Relaxed structures: P-3m1 SrZn2P2(10-11) on P-3m1 BaMg2Bi2(10-11)

3 cells of SrZn2P2(10-11) on 2 of BaMg2Bi2(10-11), with [01-1-1] along [2-1-1-3]; the film is strained by −2.6% and −4.2% in the plane and +1.6% along its normal. The learned potential PET-MAD placed the film on the substrate, for up to three pairs of terminations. DFT then relaxed up to 6 Å on each side of the interface, with the rest of the substrate held and the rest of the film rigid, and the same atoms of each slab alone.

The interface (12 Ba, 24 Bi, 24 Mg, 42 P, 21 Sr and 42 Zn atoms), relaxed in r2SCAN+rVV10:
165
Lattice="2.4302 9.2601 0 -9.721 0 0 0 0 56" pbc="T T F"
Mg -7.295 4.896 6.66
Mg -2.434 4.896 6.66
Bi -4.862 6.357 6.95
Bi -0.002 6.357 6.95
Ba -7.292 8.946 7.237
Ba -2.431 8.946 7.237
Bi -7.293 2.222 7.48
Bi -2.432 2.222 7.48
Mg -4.862 3.629 8.381
Mg -0.002 3.629 8.381
Mg -4.859 6.782 9.885
Mg 0.001 6.782 9.885
Bi -7.291 8.273 10.739
Bi -2.431 8.273 10.739
Ba -7.291 1.607 11.021
Ba -2.43 1.607 11.021
Bi -4.861 4.191 11.278
Bi 0 4.191 11.278
Mg -7.291 5.658 12.104
Mg -2.43 5.658 12.104
Mg -7.291 8.728 13.688
Mg -2.43 8.728 13.688
Bi -7.291 0.936 14.514
Bi -2.43 0.936 14.514
Ba -4.86 3.52 14.77
Ba 0 3.52 14.77
Bi -7.291 6.104 15.027
Bi -2.43 6.104 15.027
Mg -4.861 7.572 15.853
Mg 0 7.572 15.853
Mg -7.291 1.382 17.437
Mg -2.43 1.382 17.437
Bi -4.86 2.849 18.263
Bi 0 2.849 18.263
Ba -7.291 5.433 18.52
Ba -2.43 5.433 18.52
Bi -4.86 8.017 18.776
Bi 0 8.017 18.776
Mg -4.861 0.225 19.602
Mg 0 0.225 19.602
Mg -4.86 3.295 21.186
Mg 0 3.295 21.186
Bi -7.291 4.763 22.012
Bi -2.43 4.763 22.012
Ba -4.87 7.328 22.28
Ba 0.011 7.332 22.308
Bi 0.029 0.643 22.572
Bi -4.886 0.652 22.551
Mg -2.414 2.097 23.2
Mg -7.302 2.169 23.418
Mg -2.4 5.212 24.884
Mg -7.339 5.187 24.955
Bi -4.86 6.619 25.768
Bi -0.015 6.667 25.857
Ba -2.466 9.134 26.018
Bi -2.432 2.508 26.066
Ba -7.279 9.184 26.252
Bi -7.341 2.574 26.376
Mg -4.811 3.919 26.858
Mg -0.176 4.047 27.11
Zn -4.74 6.399 28.604
Zn -2.407 3.06 28.859
P -4.454 4.081 29.436
P -6.892 7.03 29.41
Sr -0.132 7.226 29.392
P -2.127 0.841 29.485
Zn 2.419 9.252 29.527
Sr -7.372 4.163 29.595
Sr -5.02 1.187 29.735
P -0.614 4.351 29.752
P -3.038 7.562 29.777
P -7.942 1.298 29.991
Zn -2.699 5.352 30.606
Zn -0.287 2.243 30.79
Zn -5.08 8.312 30.755
Zn -7.224 6.818 31.834
Zn -2.388 0.624 31.881
Zn -4.803 3.775 31.881
P -4.467 1.533 32.641
P -6.901 4.597 32.622
P 0.399 7.667 32.614
Sr -0.111 4.81 32.845
Sr -2.533 7.892 32.841
Sr -7.418 1.71 32.917
P -3.057 5.008 33.045
P -0.662 1.917 33.129
P -5.493 8.065 33.122
Zn -2.738 2.791 33.877
Zn -5.16 5.851 33.873
Zn 2.117 8.924 33.858
Zn -4.769 1.269 35.059
Zn -7.2 4.356 35.059
Zn 0.091 7.443 35.059
P -6.87 2.122 35.838
P 0.42 5.209 35.838
P -2.01 8.296 35.838
Sr -0.098 2.328 36.062
Sr -2.528 5.415 36.062
Sr -4.959 8.501 36.062
P -3.047 2.532 36.289
P -5.477 5.618 36.289
P 1.814 8.705 36.289
Zn -2.717 0.298 37.068
Zn -5.147 3.385 37.068
Zn -7.577 6.472 37.068
Zn -7.191 1.893 38.264
Zn 0.1 4.98 38.264
Zn -2.33 8.067 38.264
P 0.429 2.747 39.043
P -2.001 5.833 39.043
P -4.431 8.92 39.043
Sr -2.519 2.952 39.267
Sr -4.949 6.039 39.267
Sr 2.341 9.126 39.267
P -3.038 0.069 39.494
P -5.468 3.156 39.494
P -7.898 6.243 39.494
Zn -5.138 0.922 40.273
Zn -7.568 4.009 40.273
Zn -0.277 7.096 40.273
Zn 0.109 2.518 41.469
Zn -2.321 5.604 41.469
Zn -4.751 8.691 41.469
P -9.283 0.284 42.248
P -1.992 3.371 42.248
P -4.422 6.458 42.248
Sr -2.51 0.49 42.472
Sr -4.941 3.576 42.472
Sr -7.371 6.663 42.472
P -5.459 0.694 42.699
P -7.889 3.78 42.699
P -0.599 6.867 42.699
Zn -7.559 1.547 43.477
Zn -0.268 4.633 43.477
Zn -2.698 7.72 43.477
Zn -9.603 0.055 44.674
Zn -2.312 3.142 44.674
Zn -4.742 6.229 44.674
P -1.981 0.904 45.406
P -4.412 3.991 45.406
P -6.842 7.078 45.406
Sr -4.939 1.096 45.64
Sr -7.369 4.182 45.64
Sr -0.078 7.269 45.64
P -7.881 1.305 45.928
P -0.59 4.392 45.928
P -3.02 7.479 45.928
Zn -0.27 2.157 46.688
Zn -2.7 5.244 46.688
Zn -5.13 8.331 46.688
Zn -2.382 0.578 47.752
Zn -4.812 3.664 47.752
Zn -7.242 6.751 47.752
P -4.444 1.472 48.629
P -6.875 4.559 48.629
P 0.416 7.645 48.629
Sr -7.354 1.712 48.949
Sr -0.063 4.799 48.949
Sr -2.494 7.886 48.949
P -0.573 1.929 49.138
P -3.004 5.016 49.138
P -5.434 8.102 49.138
Zn -2.704 2.76 49.359
Zn -5.134 5.847 49.359
Zn 2.157 8.934 49.359

The strained slab of P-3m1 SrZn2P2(10-11) alone (42 P, 21 Sr and 42 Zn atoms), relaxed in r2SCAN+rVV10:
105
Lattice="2.4302 9.2601 0 -9.721 0 0 0 0 33.6" pbc="T T F"
Zn -9.66 0.041 6.715
Zn -2.369 3.127 6.715
Zn -4.799 6.214 6.715
P -2.074 0.868 6.907
P -4.504 3.955 6.907
P -6.934 7.042 6.907
Sr -4.995 1.095 7.106
Sr -7.426 4.181 7.106
Sr -0.135 7.268 7.106
P -7.914 1.328 7.426
P -0.623 4.415 7.426
P -3.053 7.501 7.426
Zn -0.246 2.227 8.303
Zn -2.676 5.314 8.303
Zn -5.106 8.4 8.303
Zn -2.374 0.646 9.355
Zn -4.804 3.733 9.355
Zn -7.235 6.82 9.355
P -4.467 1.507 10.138
P -6.897 4.594 10.138
P 0.393 7.681 10.138
Sr -7.408 1.715 10.416
Sr -0.117 4.801 10.416
Sr -2.547 7.888 10.416
P -0.658 1.899 10.648
P -3.088 4.986 10.648
P -5.518 8.073 10.648
Zn -2.753 2.756 11.4
Zn -5.183 5.842 11.4
Zn 2.107 8.929 11.4
Zn -4.777 1.259 12.591
Zn -7.208 4.346 12.591
Zn 0.083 7.433 12.591
P -6.878 2.112 13.369
P 0.412 5.199 13.369
P -2.018 8.286 13.369
Sr -0.106 2.318 13.593
Sr -2.536 5.405 13.593
Sr -4.967 8.491 13.593
P -3.055 2.522 13.82
P -5.485 5.608 13.82
P 1.805 8.695 13.82
Zn -2.725 0.288 14.599
Zn -5.155 3.375 14.599
Zn -7.585 6.462 14.599
Zn -7.199 1.883 15.795
Zn 0.092 4.97 15.795
Zn -2.338 8.057 15.795
P 0.421 2.737 16.574
P -2.009 5.823 16.574
P -4.439 8.91 16.574
Sr -2.527 2.942 16.798
Sr -4.958 6.029 16.798
Sr 2.333 9.116 16.798
P -3.046 0.059 17.025
P -5.476 3.146 17.025
P -7.906 6.233 17.025
Zn -5.146 0.912 17.803
Zn -7.576 3.999 17.803
Zn -0.285 7.086 17.803
Zn 0.101 2.508 19
Zn -2.329 5.594 19
Zn -4.759 8.681 19
P -9.29 0.274 19.779
P -2 3.361 19.779
P -4.43 6.448 19.779
Sr -2.518 0.48 20.003
Sr -4.949 3.567 20.003
Sr -7.379 6.653 20.003
P -5.467 0.683 20.23
P -7.897 3.77 20.23
P -0.607 6.857 20.23
Zn -7.567 1.537 21.008
Zn -0.276 4.623 21.008
Zn -2.706 7.71 21.008
Zn -9.611 0.045 22.205
Zn -2.32 3.132 22.205
Zn -4.75 6.219 22.205
P -1.989 0.894 22.937
P -4.42 3.981 22.937
P -6.85 7.068 22.937
Sr -4.947 1.086 23.171
Sr -7.377 4.172 23.171
Sr -0.086 7.259 23.171
P -7.889 1.295 23.459
P -0.598 4.382 23.459
P -3.029 7.469 23.459
Zn -0.278 2.147 24.219
Zn -2.708 5.234 24.219
Zn -5.138 8.32 24.219
Zn -2.39 0.568 25.283
Zn -4.82 3.654 25.283
Zn -7.25 6.741 25.283
P -4.452 1.462 26.16
P -6.883 4.548 26.16
P 0.408 7.635 26.16
Sr -7.362 1.702 26.48
Sr -0.071 4.789 26.48
Sr -2.502 7.876 26.48
P -0.581 1.919 26.669
P -3.012 5.005 26.669
P -5.442 8.092 26.669
Zn -2.712 2.751 26.89
Zn -5.142 5.837 26.89
Zn 2.149 8.924 26.89
